Relaxed crystal structures

Sc4Se5S (C2/m), relaxed in r2SCAN:
{"group": "C2/m", "cell": {"a": 16.613, "b": 3.817, "c": 7.738, "beta": 104.06}, "sites": [["Sc", "4i", 0.1722, 0, 0.601], ["Sc", "4i", 0.4968, 0, 0.2436], ["Se", "2a", 0, 0, 0], ["Se", "4i", 0.3368, 0, 0.6539], ["Se", "4i", 0.3376, 0, 0.171], ["S", "2c", 0, 0, 0.5]]}

Na2Sc2SnS6 (C2/m), relaxed in r2SCAN:
{"group": "C2/m", "cell": {"a": 6.455, "b": 11.222, "c": 7.045, "beta": 107.43}, "sites": [["Sn", "2b", 0, 0.5, 0], ["Sc", "4g", 0, 0.1678, 0], ["Na", "4h", 0, 0.3331, 0.5], ["S", "4i", 0.244, 0, 0.2124], ["S", "8j", 0.2354, 0.3339, 0.2141]]}

ScGaS3 (C2/c), relaxed in r2SCAN:
{"group": "C2/c", "cell": {"a": 12.047, "b": 11.127, "c": 6.461, "beta": 100.99}, "sites": [["Sc", "4e", 0, 0.903, 0.25], ["Sc", "4e", 0, 0.2676, 0.25], ["Ga", "8f", 0.3116, 0.0885, 0.2005], ["S", "8f", 0.115, 0.0872, 0.131], ["S", "8f", 0.3749, 0.2538, 0.3858], ["S", "8f", 0.3687, 0.0814, 0.8846]]}

ZnSc2GeS6 (P21/c), relaxed in r2SCAN:
{"group": "P2_1/c", "cell": {"a": 7.452, "b": 12.33, "c": 10.012, "beta": 90.21}, "sites": [["Sc", "4e", 0.1147, 0.111, 0.1041], ["Sc", "4e", 0.6364, 0.1157, 0.1079], ["Zn", "4e", 0.1227, 0.7958, 0.2633], ["Ge", "4e", 0.6251, 0.7991, 0.2707], ["S", "4e", 0.1292, 0.9009, 0.0768], ["S", "4e", 0.6219, 0.9011, 0.084], ["S", "4e", 0.1341, 0.3246, 0.101], ["S", "4e", 0.616, 0.3268, 0.1026], ["S", "4e", 0.1227, 0.6102, 0.2243], ["S", "4e", 0.6246, 0.6226, 0.2238]]}

ZnSc4Ga2GeS12 (P21), relaxed in r2SCAN:
{"group": "P2_1", "cell": {"a": 7.433, "b": 12.353, "c": 10.04, "beta": 90.06}, "sites": [["Sc", "2a", 0.1197, 0.111, 0.8534], ["Sc", "2a", 0.6315, 0.1173, 0.8562], ["Zn", "2a", 0.1226, 0.7954, 0.0121], ["Ge", "2a", 0.6266, 0.8004, 0.0228], ["S", "2a", 0.1264, 0.9024, 0.8276], ["S", "2a", 0.6236, 0.9009, 0.8356], ["S", "2a", 0.133, 0.3251, 0.8499], ["S", "2a", 0.6165, 0.3278, 0.8522], ["S", "2a", 0.1244, 0.6098, 0.9792], ["S", "2a", 0.6248, 0.6249, 0.9718], ["Sc", "2a", 0.8801, 0.8853, 0.6467], ["Sc", "2a", 0.3699, 0.887, 0.6458], ["Ga", "2a", 0.8742, 0.2006, 0.4805], ["Ga", "2a", 0.3761, 0.2022, 0.4837], ["S", "2a", 0.873, 0.0997, 0.6691], ["S", "2a", 0.3775, 0.0981, 0.6701], ["S", "2a", 0.8744, 0.6739, 0.6492], ["S", "2a", 0.3758, 0.6746, 0.6501], ["S", "2a", 0.8759, 0.3815, 0.527], ["S", "2a", 0.3744, 0.3841, 0.5202]]}

ZnSc4Ga2SnS12 (P21), relaxed in r2SCAN:
{"group": "P2_1", "cell": {"a": 7.502, "b": 12.418, "c": 10.154, "beta": 89.95}, "sites": [["Sc", "2a", 0.117, 0.111, 0.8491], ["Sc", "2a", 0.6328, 0.1216, 0.8483], ["Zn", "2a", 0.1249, 0.7983, 0.0125], ["Sn", "2a", 0.6288, 0.81, 0.0267], ["S", "2a", 0.1252, 0.9024, 0.825], ["S", "2a", 0.6238, 0.9086, 0.8229], ["S", "2a", 0.1129, 0.3257, 0.8387], ["S", "2a", 0.6335, 0.3313, 0.8412], ["S", "2a", 0.1276, 0.6118, 0.9861], ["S", "2a", 0.6245, 0.6183, 0.983], ["Sc", "2a", 0.8809, 0.8886, 0.6427], ["Sc", "2a", 0.3683, 0.8912, 0.6421], ["Ga", "2a", 0.8746, 0.2037, 0.4793], ["Ga", "2a", 0.3755, 0.2057, 0.4828], ["S", "2a", 0.8745, 0.101, 0.6641], ["S", "2a", 0.3754, 0.102, 0.6669], ["S", "2a", 0.8739, 0.6787, 0.6484], ["S", "2a", 0.3757, 0.6798, 0.6488], ["S", "2a", 0.8755, 0.3836, 0.5272], ["S", "2a", 0.3745, 0.3864, 0.5207]]}

ZnSc4In2SnS12 (P21), relaxed in r2SCAN:
{"group": "P2_1", "cell": {"a": 7.658, "b": 12.59, "c": 10.353, "beta": 89.97}, "sites": [["Sc", "2a", 0.1168, 0.108, 0.8591], ["Sc", "2a", 0.6334, 0.1181, 0.8585], ["Zn", "2a", 0.1244, 0.7964, 0.0135], ["Sn", "2a", 0.6283, 0.8068, 0.0279], ["S", "2a", 0.1253, 0.903, 0.833], ["S", "2a", 0.624, 0.9085, 0.8311], ["S", "2a", 0.1145, 0.3196, 0.8422], ["S", "2a", 0.6324, 0.3248, 0.8444], ["S", "2a", 0.127, 0.6127, 0.982], ["S", "2a", 0.6242, 0.6184, 0.9796], ["Sc", "2a", 0.8816, 0.8906, 0.6543], ["Sc", "2a", 0.3676, 0.893, 0.6536], ["In", "2a", 0.8747, 0.1979, 0.4771], ["In", "2a", 0.3754, 0.2017, 0.4825], ["S", "2a", 0.8747, 0.0992, 0.6802], ["S", "2a", 0.3755, 0.0997, 0.6831], ["S", "2a", 0.8729, 0.6826, 0.6682], ["S", "2a", 0.3768, 0.6837, 0.6684], ["S", "2a", 0.8758, 0.3946, 0.5108], ["S", "2a", 0.3744, 0.3984, 0.5032]]}
